Relaxed point defects in ScTeCsSe (P-3m1)

Each is one defect in a periodic cell, named by the atoms that it adds and removes. Nearby atoms may have rearranged, and its site needn't be the most stable one. Unless it was free, the lattice is the bulk crystal's, which may come from another functional.

Se in place of one Sc atom (Cs14Sc13Se15Te14, charge +1), loosely relaxed in r2SCAN+rVV10:
56
Lattice="8.3156 7.2015 0 -2.0789 10.8022 0 0 0 17.0248" pbc="T T T"
Sc 0.02 7.178 0.002
Sc 2.12 10.812 0.006
Sc 4.142 14.367 0.009
Te -0.007 2.358 1.592
Te 6.274 6.025 1.595
Te -0.033 9.654 1.607
Te 2.071 5.987 1.697
Te 4.134 9.589 1.666
Te 2.09 13.236 1.669
Te 6.255 13.176 1.674
Cs -0.011 4.756 4.534
Cs 4.194 4.83 4.525
Cs 2.039 8.423 4.521
Cs 6.238 8.402 4.5
Cs -0.006 12.021 4.506
Cs 4.156 12 4.515
Cs 6.238 15.606 4.505
Se -0.005 2.398 7.103
Se 2.077 6.005 7.089
Se 6.238 6.006 7.1
Se -0.006 9.609 7.098
Se 4.154 9.602 7.094
Se 2.076 13.206 7.096
Se 6.233 13.204 7.097
Sc -0.001 0.003 8.511
Sc 2.081 3.606 8.509
Sc 0.002 7.203 8.507
Sc 4.156 7.205 8.51
Sc 2.081 10.804 8.51
Sc 6.235 10.805 8.512
Sc 4.156 14.404 8.509
Se 0.003 4.803 9.922
Se 4.161 4.801 9.923
Se 2.082 8.406 9.924
Se 6.242 8.401 9.923
Se -0.001 12.004 9.918
Se 4.16 12.005 9.929
Se 6.243 15.61 9.915
Cs -0.001 2.401 12.516
Cs 2.08 6.011 12.5
Cs 6.245 5.99 12.508
Cs -0.004 9.609 12.519
Cs 4.196 9.585 12.499
Cs 2.042 13.179 12.497
Cs 6.243 13.255 12.485
Te -0.02 4.828 15.348
Te 4.161 12.022 15.317
Te 4.142 4.769 15.352
Te 2.103 8.425 15.354
Te 6.267 8.361 15.414
Te -0.041 11.988 15.419
Te 6.242 15.653 15.424
Se -0.001 0.004 17.022
Sc 2.093 3.64 17.011
Sc 4.113 7.199 17.013
Sc 6.212 10.833 17.015

Se in place of one Sc atom (Cs14Sc13Se15Te14, charge +3), loosely relaxed in r2SCAN+rVV10:
56
Lattice="8.3156 7.2015 0 -2.0789 10.8022 0 0 0 17.0248" pbc="T T T"
Se -0.001 0.007 -0.001
Sc 2.085 3.605 -0.001
Sc 4.119 7.211 0.003
Sc 6.203 10.843 -0.001
Te -0.045 2.383 1.617
Te 6.247 6.063 1.626
Te -0.043 9.632 1.621
Te 2.084 6.01 1.701
Te 4.129 9.638 1.689
Te 2.048 13.205 1.67
Te 6.211 13.22 1.683
Cs -0.011 4.781 4.584
Cs 4.182 4.805 4.585
Cs 2.049 8.425 4.592
Cs 6.227 8.41 4.602
Cs -0.02 12.015 4.582
Cs 4.141 12.022 4.596
Cs 6.231 15.619 4.583
Se -0.005 2.403 7.11
Se 2.076 6.002 7.093
Se 6.235 6.004 7.107
Se -0.005 9.609 7.107
Se 4.151 9.608 7.105
Se 2.072 13.207 7.108
Se 6.237 13.203 7.103
Sc -0.001 0.002 8.51
Sc 2.078 3.606 8.507
Sc 0.002 7.202 8.507
Sc 4.156 7.202 8.506
Sc 2.081 10.805 8.512
Sc 6.235 10.806 8.513
Sc 4.159 14.402 8.509
Se 0.001 4.804 9.916
Se 4.165 4.801 9.911
Se 2.086 8.401 9.913
Se 6.241 8.399 9.913
Se 0.002 12.005 9.911
Se 4.16 12.007 9.926
Se 6.242 15.603 9.909
Cs 0.006 2.389 12.438
Cs 2.094 5.988 12.422
Cs 6.259 5.995 12.435
Cs 0.009 9.598 12.42
Cs 4.186 9.582 12.429
Cs 2.054 13.203 12.438
Cs 6.247 13.228 12.436
Te 0.022 4.787 15.338
Te 2.104 8.377 15.329
Te 4.149 12 15.314
Te 4.185 4.804 15.35
Te 6.278 8.38 15.397
Te -0.013 11.951 15.387
Te 6.279 15.627 15.4
Sc 0.029 7.168 17.018
Sc 2.113 10.804 17.015
Sc 4.15 14.405 17.019

Se in place of one Sc atom (Cs14Sc13Se15Te14, charge -1), loosely relaxed in r2SCAN+rVV10:
56
Lattice="8.3156 7.2015 0 -2.0789 10.8022 0 0 0 17.0248" pbc="T T T"
Sc 8.309 7.2 0.006
Sc 2.075 10.78 0.005
Sc 6.25 10.812 0.008
Sc 4.136 14.411 0.009
Te 2.067 6.005 1.608
Te 4.184 9.601 1.65
Te 0.002 2.401 1.671
Te 6.22 6.01 1.671
Te -0.01 9.591 1.668
Te 2.055 13.172 1.653
Te 6.211 13.234 1.656
Cs 4.035 4.713 4.444
Cs -0.028 4.929 4.446
Cs 2.197 8.348 4.443
Cs 4.143 12.006 4.49
Cs 6.303 8.368 4.594
Cs -0.089 11.951 4.596
Cs 6.221 15.691 4.593
Se -0.016 2.637 7.033
Se 6.012 5.87 7.017
Se 0.201 9.483 7.028
Se 2.065 5.998 7.054
Se 4.204 9.602 7.066
Se 2.033 13.147 7.061
Se 6.2 13.256 7.052
Sc 1.981 3.635 8.426
Sc 4.154 7.086 8.422
Sc 0.077 7.256 8.431
Sc 2.123 10.683 8.415
Sc 6.286 10.914 8.419
Sc 4.027 14.4 8.413
Se 6.232 17.998 9.781
Se 0.007 4.839 9.932
Se 4.102 4.78 9.925
Se 2.105 8.37 9.932
Se 4.173 12.027 9.895
Se 6.068 8.493 9.957
Se 0.178 12.068 9.963
Se 6.203 15.403 9.951
Cs 0.016 2.388 12.498
Cs 2.081 5.994 12.517
Cs 6.219 6.013 12.5
Cs -0.02 9.579 12.503
Cs 4.089 9.656 12.552
Cs 6.236 13.124 12.566
Cs 2.154 13.231 12.552
Te 0.007 4.792 15.354
Te 4.159 4.808 15.359
Te 2.069 8.394 15.353
Te 6.24 8.411 15.353
Te 0.003 11.985 15.352
Te 4.157 11.999 15.385
Te 6.215 15.603 15.354
Sc 2.077 3.586 17.011
Sc -0.021 7.204 17.008
Sc 4.161 7.208 17.011

Se in place of one Sc atom (Cs14Sc13Se15Te14, charge -3), relaxed in r2SCAN+rVV10:
56
Lattice="8.3156 7.2015 0 -2.0789 10.8022 0 0 0 17.0248" pbc="T T T"
Sc 2.049 3.552 0.008
Sc 6.24 10.802 0.016
Sc 4.129 14.413 0.034
Te 2.053 5.999 1.609
Te -0.013 2.379 1.685
Te 6.209 6.014 1.675
Te -0.014 9.582 1.662
Te 4.166 9.59 1.652
Te 2.042 13.146 1.666
Te 6.218 13.221 1.677
Cs 3.979 4.682 4.475
Cs 0.043 4.95 4.541
Cs 4.175 12.004 4.547
Cs 2.257 8.327 4.555
Cs 6.268 15.7 4.627
Cs 6.33 8.385 4.656
Cs -0.051 11.938 4.671
Se 6.002 5.822 6.858
Se 0.038 2.638 7.023
Se 0.243 9.485 7.016
Se 4.262 9.627 7.043
Se 2.111 13.172 7.018
Se 6.263 13.272 6.992
Se 2.181 6.012 7.117
Sc 6.325 10.931 8.394
Sc 4.177 14.455 8.444
Sc 2.104 3.556 8.487
Sc 4.379 7.16 8.527
Sc 0.128 7.252 8.453
Sc 2.108 10.813 8.473
Se 4.213 12.05 9.85
Se 0.086 4.803 9.91
Se 4.181 4.83 9.915
Se 7.444 6.966 9.851
Se 2.116 8.396 9.928
Se 0.37 12.153 9.962
Se 6.295 15.212 9.961
Se 5.865 8.877 10.109
Cs -0.177 9.663 12.235
Cs 0.067 2.276 12.284
Cs 2.076 5.998 12.427
Cs 6.273 12.973 12.468
Cs 2.239 13.302 12.464
Cs 6.112 5.963 12.573
Cs 3.862 9.769 12.558
Te 2.023 8.377 15.343
Te 6.223 8.424 15.332
Te 0.001 11.971 15.327
Te 6.209 15.575 15.337
Te 0.004 4.752 15.354
Te 4.114 4.779 15.406
Te 4.152 12.017 15.415
Sc -0.034 7.181 17.005
Sc 4.143 7.207 17.001
Sc 2.056 10.769 17.019
Sc 6.222 17.985 17.003

Se in place of one Sc atom (Cs14Sc13Se15Te14, charge +2, atomic moments summing to 0.6 μB), loosely relaxed in r2SCAN+rVV10:
56
Lattice="8.3156 7.2015 0 -2.0789 10.8022 0 0 0 17.0248" pbc="T T T"
Sc 4.148 14.388 0
Te -0.027 2.371 1.609
Te 6.26 6.044 1.618
Te -0.038 9.64 1.619
Te 2.079 6.002 1.707
Te 4.13 9.615 1.684
Te 2.072 13.22 1.673
Te 6.233 13.201 1.681
Cs -0.009 4.77 4.563
Cs 4.188 4.816 4.56
Cs 2.043 8.425 4.563
Cs 6.231 8.406 4.563
Cs -0.014 12.017 4.555
Cs 4.146 12.011 4.564
Cs 6.235 15.614 4.552
Se -0.005 2.401 7.111
Se 2.076 6.002 7.098
Se 6.236 6.005 7.108
Se -0.006 9.609 7.107
Se 4.151 9.605 7.107
Se 2.075 13.207 7.108
Se 6.234 13.203 7.106
Sc -0.001 0.003 8.51
Sc 2.078 3.604 8.509
Sc 0.001 7.203 8.508
Sc 4.157 7.203 8.509
Sc 2.079 10.805 8.511
Sc 6.235 10.805 8.512
Sc 4.158 14.404 8.51
Se 0.002 4.804 9.913
Se 4.161 4.801 9.912
Se 2.085 8.403 9.912
Se 6.241 8.4 9.912
Se 0 12.004 9.911
Se 4.16 12.006 9.921
Se 6.242 15.608 9.908
Cs 0.001 2.395 12.468
Cs 2.088 5.998 12.454
Cs 6.251 5.993 12.464
Cs 0.004 9.603 12.457
Cs 4.193 9.582 12.456
Cs 2.047 13.193 12.458
Cs 6.245 13.239 12.456
Te 0.001 4.809 15.337
Te 4.164 4.79 15.346
Te 2.103 8.396 15.335
Te 4.158 12.009 15.312
Te 6.271 8.371 15.397
Te -0.027 11.968 15.4
Te 6.263 15.641 15.409
Sc 2.088 3.623 17.018
Sc 0.027 7.173 17.023
Sc 4.115 7.202 17.02
Se 8.313 7.206 17.022
Sc 2.118 10.809 17.022
Sc 6.208 10.837 17.021

Se in place of one Sc atom (Cs14Sc13Se15Te14, charge -2, atomic moments summing to 0.6 μB), loosely relaxed in r2SCAN+rVV10:
56
Lattice="8.3156 7.2015 0 -2.0789 10.8022 0 0 0 17.0248" pbc="T T T"
Sc 2.064 10.774 0.004
Sc 6.248 10.808 0.012
Sc 4.136 14.418 0.017
Te 2.061 5.999 1.612
Te -0.003 2.391 1.674
Te 6.219 6.015 1.677
Te -0.016 9.587 1.672
Te 4.179 9.595 1.651
Te 2.054 13.165 1.657
Te 6.214 13.23 1.661
Cs 4.035 4.721 4.462
Cs -0.003 4.924 4.472
Cs 2.206 8.344 4.483
Cs 4.156 11.995 4.503
Cs 6.316 8.369 4.629
Cs -0.07 11.944 4.626
Cs 6.226 15.711 4.618
Se 0.015 2.624 7.034
Se 6.011 5.879 6.999
Se 0.205 9.49 7.027
Se 2.085 13.169 7.03
Se 6.223 13.249 7.02
Se 2.081 5.989 7.065
Se 4.206 9.622 7.054
Sc 4.141 7.115 8.416
Sc 0.077 7.259 8.445
Sc 6.303 10.901 8.404
Sc 4.101 14.413 8.434
Sc 2.05 3.564 8.484
Sc 2.086 10.781 8.464
Se 7.916 7.107 9.803
Se 0.043 4.814 9.92
Se 4.162 4.829 9.922
Se 2.095 8.38 9.93
Se 4.218 12.017 9.878
Se 5.948 8.614 9.998
Se 0.328 12.145 9.983
Se 6.249 15.275 9.975
Cs 0.049 2.344 12.394
Cs -0.074 9.632 12.386
Cs 2.081 5.992 12.478
Cs 6.184 5.999 12.506
Cs 6.264 13.05 12.539
Cs 2.227 13.279 12.513
Cs 4.003 9.695 12.554
Te 2.043 8.389 15.35
Te 6.236 8.424 15.341
Te 0.008 11.983 15.334
Te 6.219 15.59 15.34
Te 0.009 4.774 15.359
Te 4.141 4.796 15.374
Te 4.154 12.005 15.407
Sc 2.069 3.571 17.018
Sc -0.027 7.195 17.009
Sc 4.154 7.208 17.003
Sc 8.308 7.193 17.013

Te in place of one Cs atom (Cs13Sc14Se14Te15, charge +1), relaxed in r2SCAN+rVV10:
56
Lattice="8.3156 7.2015 0 -2.0789 10.8022 0 0 0 17.0248" pbc="T T T"
Sc 4.113 7.212 0.049
Te -0.124 2.473 1.612
Te 2.026 5.997 1.679
Te 6.183 6.017 1.698
Te 4.064 9.66 1.686
Te -0.143 9.784 1.726
Te 1.877 13.241 1.711
Te 6.267 13.251 1.69
Te 0.665 11.636 3.696
Cs 0.087 4.643 4.578
Cs 4.117 4.76 4.594
Cs 2.097 8.35 4.58
Cs 6.375 8.408 4.555
Cs 4.226 12.008 4.573
Cs 6.265 15.655 4.6
Se 2.076 5.981 7.148
Se 6.226 5.991 7.119
Se 0.008 9.625 7.096
Se 4.188 9.581 7.116
Se 2.054 13.174 7.084
Se 6.271 13.192 7.125
Se 0.018 2.376 7.163
Sc 2.085 3.564 8.526
Sc 0.011 7.208 8.526
Sc 4.163 7.191 8.534
Sc -2.059 10.798 8.514
Sc 2.08 10.797 8.48
Sc 6.268 10.779 8.54
Sc 4.152 14.381 8.507
Se 4.175 4.78 9.94
Se 2.088 8.396 9.939
Se 0.02 11.981 9.948
Se 4.155 12.004 9.923
Se 6.234 15.608 9.93
Se 0.012 4.808 9.97
Se 6.225 8.373 9.965
Cs -0.032 2.376 12.464
Cs 2.137 5.984 12.513
Cs 6.238 5.96 12.532
Cs 0.005 9.593 12.465
Cs 4.109 9.658 12.477
Cs 2.048 13.216 12.492
Cs 6.198 13.253 12.465
Te -0.095 4.801 15.277
Te 6.112 8.442 15.313
Te -0.06 12.024 15.336
Te 2.038 8.402 15.382
Te 4.107 12.103 15.382
Te 6.356 15.69 15.45
Te 4.164 4.736 15.509
Sc 1.898 3.622 16.965
Sc 0.049 7.044 16.97
Sc 8.149 7.375 16.985
Sc 2.062 10.816 16.96
Sc 6.12 10.828 17.019
Sc 4.351 14.512 17.011

Te in place of one Cs atom (Cs13Sc14Se14Te15, charge -1), relaxed in r2SCAN+rVV10:
56
Lattice="8.3156 7.2015 0 -2.0789 10.8022 0 0 0 17.0248" pbc="T T T"
Sc -0.01 7.141 0.02
Sc 4.141 7.251 0.005
Te -0.011 2.489 1.518
Te 2.086 13.296 1.527
Te 4.149 9.662 1.639
Te -0.007 9.905 1.638
Te 2.068 6.022 1.659
Te 6.235 6.062 1.65
Te 6.218 13.227 1.676
Te -0.004 11.261 4.081
Cs 0.062 4.593 4.504
Cs 4.064 4.617 4.499
Cs 2.093 8.361 4.534
Cs 6.481 8.386 4.481
Cs 3.899 11.967 4.492
Cs 6.258 15.548 4.539
Se 2.065 5.957 7.133
Se 6.218 5.961 7.105
Se 4.18 9.568 7.116
Se 6.225 13.14 7.107
Se 0.025 2.364 7.193
Se -0.002 9.537 7.243
Se 2.047 13.168 7.188
Sc -0.012 7.175 8.53
Sc 4.166 7.174 8.518
Sc -2.063 10.762 8.532
Sc 2.07 10.763 8.533
Sc 6.255 10.763 8.531
Sc 4.137 14.36 8.521
Sc 2.075 3.566 8.556
Se 0.001 4.791 9.982
Se 4.171 4.803 9.966
Se 2.101 8.363 9.953
Se 6.224 8.368 9.967
Se 0.002 11.976 9.995
Se 4.171 11.974 9.962
Se 6.211 15.569 9.954
Cs -0.033 2.427 12.512
Cs 2.097 6.033 12.531
Cs 6.286 6.002 12.533
Cs 0.011 9.578 12.51
Cs 4.101 9.61 12.521
Cs 2.092 13.246 12.503
Cs 6.247 13.246 12.508
Te -0.013 4.873 15.305
Te 4.18 4.891 15.3
Te 6.17 8.465 15.285
Te 0 12.051 15.262
Te 4.2 12.09 15.269
Te 2.022 8.453 15.418
Te 6.306 15.666 15.396
Sc 2.093 3.642 16.931
Sc 8.231 7.343 16.932
Sc 2.159 10.948 16.934
Sc 6.214 10.851 16.983
Sc 4.171 14.488 16.992

Te in place of one Cs atom (Cs13Sc14Se14Te15, charge -3), relaxed in r2SCAN+rVV10:
56
Lattice="8.3156 7.2015 0 -2.0789 10.8022 0 0 0 17.0248" pbc="T T T"
Te 0.032 2.39 1.487
Te -0.007 9.629 1.489
Te 2.033 13.196 1.49
Te 2.057 6.01 1.636
Te 6.227 5.985 1.646
Te 4.167 9.609 1.636
Te 6.235 13.205 1.684
Cs 0.105 4.533 4.489
Cs 4.016 4.566 4.484
Cs 6.529 8.424 4.483
Cs 1.934 8.645 4.482
Te -0.004 12.005 4.452
Cs 3.844 12.047 4.484
Cs 6.417 15.837 4.488
Se 2.062 6.014 7.119
Se 6.223 5.986 7.108
Se 4.165 9.604 7.113
Se 6.233 13.201 7.09
Se -0.007 2.41 7.313
Se -0.003 9.575 7.306
Se 2.073 13.215 7.307
Sc -0.01 7.202 8.544
Sc 4.155 7.197 8.515
Sc 6.244 10.799 8.538
Sc 4.152 14.39 8.533
Sc 2.07 3.604 8.59
Sc -2.075 10.792 8.572
Sc 2.079 10.809 8.576
Se -0.005 4.83 10.011
Se 4.166 4.845 9.986
Se 2.118 8.381 9.982
Se 6.2 8.381 9.979
Se 4.184 11.989 9.995
Se 6.207 15.588 10.002
Se 0.002 11.998 10.056
Cs -0.057 2.409 12.528
Cs 2.092 5.99 12.535
Cs 6.248 6.023 12.534
Cs 0.019 9.535 12.531
Cs 4.149 9.601 12.533
Cs 2.119 13.242 12.532
Cs 6.227 13.206 12.526
Te 0 11.998 15.221
Te -0.014 4.829 15.269
Te 4.18 4.832 15.297
Te 2.101 8.375 15.303
Te 6.203 8.4 15.303
Te 4.19 11.998 15.29
Te 6.213 15.579 15.284
Sc 2.071 3.61 16.912
Sc 2.083 10.806 16.929
Sc 6.229 17.994 16.929
Sc -0.017 7.214 16.986
Sc 4.155 7.199 17.017
Sc 6.261 10.806 16.992
Sc 4.148 14.382 16.999

Te in place of one Cs atom (Cs13Sc14Se14Te15, charge -2, atomic moments summing to 0.6 μB), relaxed in r2SCAN+rVV10:
56
Lattice="8.3156 7.2015 0 -2.0789 10.8022 0 0 0 17.0248" pbc="T T T"
Sc 4.154 7.201 0.004
Te 0.009 2.399 1.521
Te -0.006 9.617 1.523
Te 2.058 13.2 1.525
Te 4.161 9.612 1.647
Te 2.061 6.008 1.654
Te 6.23 5.989 1.653
Te 6.233 13.206 1.684
Cs 0.073 4.579 4.485
Cs 4.052 4.609 4.482
Cs 6.455 8.422 4.481
Cs 1.956 8.586 4.479
Te -0.007 11.991 4.458
Cs 3.914 12.046 4.484
Cs 6.384 15.778 4.486
Se 2.063 6.01 7.106
Se 6.227 5.99 7.102
Se 4.165 9.605 7.105
Se 6.233 13.201 7.085
Se -0.018 2.41 7.266
Se -0.004 9.582 7.265
Se 2.086 13.215 7.263
Sc -0.007 7.199 8.529
Sc 4.156 7.2 8.504
Sc 6.24 10.803 8.53
Sc 4.156 14.397 8.527
Sc 2.076 3.603 8.562
Sc 2.08 10.803 8.558
Sc 6.235 17.998 8.555
Se -0.002 4.825 9.984
Se 4.165 4.836 9.967
Se 2.111 8.384 9.964
Se 6.206 8.387 9.968
Se 0.002 12.002 10.019
Se 4.18 11.995 9.977
Se 6.218 15.589 9.978
Cs -0.04 2.41 12.53
Cs 2.094 5.991 12.537
Cs 6.246 6.018 12.537
Cs 0.015 9.554 12.531
Cs 4.142 9.601 12.538
Cs 2.112 13.238 12.53
Cs 6.236 13.203 12.53
Te -0.008 4.821 15.296
Te 4.174 4.826 15.318
Te 2.094 8.376 15.322
Te 6.206 8.401 15.317
Te -0.001 12.003 15.258
Te 4.177 12.003 15.303
Te 6.224 15.586 15.307
Sc 2.075 3.61 16.947
Sc -0.011 7.202 17
Sc 8.304 7.198 16.952
Sc 2.082 10.802 16.952
Sc 6.243 10.81 16.997
Sc 4.157 14.394 17.003

Te in place of one Sc atom (Cs14Sc13Se14Te15, charge +1), relaxed in r2SCAN+rVV10:
56
Lattice="8.3156 7.2015 0 -2.0789 10.8022 0 0 0 17.0248" pbc="T T T"
Sc 2.139 10.799 0
Sc 4.129 14.36 0.005
Te -0.003 2.453 1.647
Te 6.195 5.99 1.648
Te 2.07 5.984 1.681
Te 0.05 9.591 1.655
Te 4.165 9.594 1.662
Te 2.078 13.206 1.664
Te 6.24 13.203 1.667
Cs -0.017 4.794 4.535
Cs 4.166 4.795 4.531
Cs 2.083 8.406 4.527
Cs 6.247 8.402 4.499
Cs -0.008 12.008 4.502
Cs 4.154 11.998 4.494
Cs 6.234 15.613 4.494
Se -0.004 2.399 7.091
Se 2.076 6.002 7.097
Se 6.235 6.004 7.088
Se -0.004 9.604 7.084
Se 4.158 9.604 7.091
Se 2.079 13.2 7.091
Se 6.23 13.204 7.091
Sc 0 0.001 8.501
Sc 2.08 3.596 8.504
Sc -0.004 7.204 8.503
Sc 4.161 7.205 8.505
Sc 2.077 10.801 8.501
Sc 6.239 10.8 8.504
Sc 4.158 14.406 8.501
Se 0.009 4.801 9.912
Se 4.159 4.805 9.912
Se 2.078 8.4 9.913
Se 6.243 8.401 9.921
Se 0.001 11.998 9.918
Se 4.16 12.004 9.91
Se 6.238 15.608 9.915
Cs 0.004 2.39 12.51
Cs 2.083 6.006 12.508
Cs 6.246 5.996 12.503
Cs -0.012 9.603 12.505
Cs 4.152 9.604 12.478
Cs 2.078 13.21 12.475
Cs 6.25 13.206 12.472
Te 0.001 4.801 15.337
Te 4.156 4.799 15.342
Te 2.075 8.41 15.344
Te 6.186 8.414 15.345
Te 4.167 12.022 15.311
Te 0.043 12.014 15.354
Te 6.237 15.552 15.352
Sc 2.108 3.642 17
Sc 0.022 7.158 17.015
Sc 4.103 7.207 17.004
Te 8.314 7.201 17.013
Sc 6.212 10.848 17.01

Te in place of one Sc atom (Cs14Sc13Se14Te15, charge +3), relaxed in r2SCAN+rVV10:
56
Lattice="8.3156 7.2015 0 -2.0789 10.8022 0 0 0 17.0248" pbc="T T T"
Sc 4.102 7.214 0.005
Sc 6.204 10.85 0.001
Te -0.032 2.488 1.666
Te 2.069 6.012 1.695
Te 6.152 6.006 1.671
Te 0.05 9.586 1.663
Te 4.155 9.63 1.682
Te 2.04 13.191 1.659
Te 6.209 13.235 1.671
Cs -0.017 4.819 4.621
Cs 4.147 4.789 4.622
Cs 2.081 8.409 4.63
Cs 6.231 8.416 4.618
Cs -0.017 12.014 4.611
Cs 4.141 12.019 4.611
Cs 6.227 15.618 4.61
Se -0.003 2.406 7.112
Se 2.076 6.002 7.109
Se 6.231 6.006 7.108
Se -0.005 9.604 7.109
Se 4.157 9.609 7.111
Se 2.071 13.201 7.112
Se 6.23 13.208 7.109
Sc 0 0.002 8.509
Sc 2.08 3.602 8.512
Sc -0.001 7.201 8.509
Sc 4.158 7.206 8.51
Sc 2.079 10.802 8.51
Sc 6.238 10.807 8.51
Sc 4.156 14.405 8.508
Se 0.007 4.8 9.91
Se 4.165 4.807 9.907
Se 2.08 8.399 9.908
Se 6.242 8.403 9.91
Se 0.006 12.002 9.911
Se 4.161 12.005 9.91
Se 6.24 15.602 9.907
Cs 0.01 2.391 12.408
Cs 2.095 5.99 12.409
Cs 6.253 5.995 12.407
Cs 0.005 9.593 12.4
Cs 4.153 9.599 12.388
Cs 2.089 13.22 12.397
Cs 6.253 13.189 12.398
Te 0.026 4.776 15.347
Te 2.078 8.383 15.336
Te 0.082 12.004 15.347
Te 4.165 11.998 15.323
Te 4.195 4.821 15.359
Te 6.182 8.426 15.357
Te 6.266 15.524 15.353
Sc 2.094 3.626 17.021
Sc 0.03 7.161 17.018
Te 8.313 7.206 17.022
Sc 2.131 10.797 17.014
Sc 4.141 14.385 17.022

Te in place of one Sc atom (Cs14Sc13Se14Te15, charge -1), loosely relaxed in r2SCAN+rVV10:
56
Lattice="8.3156 7.2015 0 -2.0789 10.8022 0 0 0 17.0248" pbc="T T T"
Sc -2.078 10.8 0.003
Sc 6.253 10.798 0.002
Sc 4.151 14.417 0.001
Te 2.073 5.999 1.609
Te 4.166 9.609 1.65
Te 2.073 13.189 1.643
Te 0.019 2.406 1.667
Te 6.218 6.013 1.672
Te -0.002 9.58 1.669
Te 6.219 13.211 1.651
Cs 4.035 4.733 4.447
Cs -0.011 4.92 4.443
Cs 2.198 8.316 4.454
Cs 6.242 8.436 4.503
Cs 0.026 11.98 4.509
Cs 4.146 12.004 4.512
Cs 6.21 15.602 4.51
Se 5.933 5.896 7.038
Se 0.286 9.441 7.041
Se 0.026 2.698 7.052
Se 2.053 5.967 7.132
Se 4.145 9.63 7.1
Se 2.113 13.211 7.104
Se 6.214 13.181 7.088
Te 0.001 0 7.373
Sc 2.196 3.617 8.616
Sc -0.036 7.091 8.6
Sc 4.084 7.304 8.614
Sc 6.15 10.778 8.592
Sc 2.092 10.896 8.593
Sc 4.226 14.365 8.585
Se 0.021 4.763 9.99
Se 4.186 4.845 9.986
Se 2.03 8.395 9.985
Se 6.024 8.527 9.983
Se 4.165 12.009 9.975
Se 0.216 12.123 9.991
Se 6.238 15.378 9.964
Cs 0.01 2.311 12.423
Cs 6.318 6.055 12.422
Cs -0.083 9.632 12.424
Cs 2.085 5.993 12.539
Cs 4.052 9.651 12.578
Cs 6.254 13.111 12.571
Cs 2.177 13.273 12.58
Te 0.004 11.99 15.35
Te 0.015 4.771 15.36
Te 4.177 4.827 15.362
Te 2.048 8.398 15.362
Te 6.248 8.408 15.354
Te 4.166 12 15.404
Te 6.225 15.608 15.353
Sc 2.094 3.588 16.998
Sc -0.023 7.191 17.002
Sc 4.16 7.221 17.004
Sc 2.07 10.79 17.021

Te in place of one Sc atom (Cs14Sc13Se14Te15, charge -3), relaxed in r2SCAN+rVV10:
56
Lattice="8.3156 7.2015 0 -2.0789 10.8022 0 0 0 17.0248" pbc="T T T"
Sc 2.072 10.769 0.028
Sc 4.137 14.402 0.005
Sc 6.237 17.982 0.011
Te 2.06 5.968 1.591
Te 4.214 9.595 1.637
Te 6.21 13.152 1.611
Te 0.005 2.385 1.678
Te 6.189 6.01 1.67
Te 0.002 9.562 1.697
Te 2.069 13.168 1.675
Cs 2.446 8.207 4.409
Cs 6.139 15.461 4.415
Cs 3.956 4.702 4.549
Cs -0.036 5.008 4.55
Cs 4.105 11.959 4.603
Cs -0.066 12.007 4.667
Cs 6.423 8.338 4.755
Se 0.773 9.54 6.826
Se 0.038 2.812 7.032
Se 5.806 5.888 7.063
Se 4.26 9.65 7.106
Se 6.139 13.244 7.1
Se 2.082 13.263 7.119
Se 2 6.101 7.156
Te -1.799 9.98 7.311
Sc -0.201 7.47 8.435
Sc 6.304 10.809 8.538
Sc 2.02 3.688 8.555
Sc 4.082 7.322 8.606
Sc 2.153 10.99 8.607
Sc 4.158 14.461 8.594
Se -0.007 4.882 9.967
Se 4.115 4.909 10.008
Se 1.96 8.497 9.975
Se 6.019 8.562 10.03
Se 4.198 12.041 9.965
Se 0.233 12.189 10.01
Se 6.108 15.264 10.231
Cs 0.027 2.357 12.329
Cs 6.227 6.095 12.406
Cs -0.131 9.678 12.368
Cs 2.028 6.061 12.455
Cs 3.989 9.678 12.497
Cs 2.224 13.326 12.496
Cs 6.246 12.946 12.583
Te 6.252 8.391 15.333
Te 6.213 15.583 15.349
Te 0.043 4.751 15.358
Te 4.158 4.807 15.361
Te 2.038 8.398 15.36
Te 0.01 11.969 15.356
Te 4.136 11.98 15.415
Sc 2.09 3.549 17.016
Sc -0.031 7.177 17.001
Sc 4.147 7.207 16.991
Sc 6.269 10.766 16.991

Te in place of one Sc atom (Cs14Sc13Se14Te15, charge +2, atomic moments summing to 0.6 μB), relaxed in r2SCAN+rVV10:
56
Lattice="8.3156 7.2015 0 -2.0789 10.8022 0 0 0 17.0248" pbc="T T T"
Sc 2.133 10.802 -0.001
Sc 6.207 10.847 -0.001
Sc 4.138 14.376 0.003
Te -0.018 2.459 1.663
Te 2.071 6.005 1.701
Te 6.174 6.002 1.67
Te 0.047 9.592 1.673
Te 4.157 9.61 1.68
Te 2.06 13.201 1.672
Te 6.224 13.222 1.679
Cs -0.015 4.814 4.582
Cs 4.153 4.791 4.578
Cs 2.083 8.406 4.58
Cs 6.24 8.409 4.562
Cs -0.014 12.011 4.555
Cs 4.146 12.013 4.556
Cs 6.229 15.619 4.551
Se -0.002 2.403 7.105
Se 2.077 6.002 7.105
Se 6.233 6.006 7.101
Se -0.005 9.605 7.1
Se 4.158 9.608 7.105
Se 2.073 13.201 7.105
Se 6.229 13.208 7.103
Sc 0 0.003 8.51
Sc 2.08 3.601 8.512
Sc -0.002 7.202 8.509
Sc 4.159 7.206 8.511
Sc 2.077 10.803 8.509
Sc 6.239 10.805 8.511
Sc 4.156 14.407 8.508
Se 0.008 4.8 9.916
Se 4.163 4.807 9.914
Se 2.079 8.401 9.914
Se 6.241 8.404 9.919
Se 0.003 12.003 9.918
Se 4.16 12.006 9.914
Se 6.239 15.605 9.914
Cs 4.154 9.603 12.439
Cs 2.084 13.219 12.44
Cs 6.252 13.195 12.438
Cs 0.006 2.39 12.468
Cs 2.089 5.997 12.463
Cs 6.25 5.999 12.464
Cs -0.004 9.6 12.457
Te 0.009 4.788 15.337
Te 4.174 4.808 15.347
Te 2.077 8.399 15.34
Te 6.189 8.42 15.345
Te 0.059 12.009 15.348
Te 4.165 12.007 15.316
Te 6.25 15.552 15.355
Sc 2.096 3.635 17.015
Sc 0.026 7.163 17.019
Sc 4.102 7.208 17.018
Te 8.314 7.205 17.022
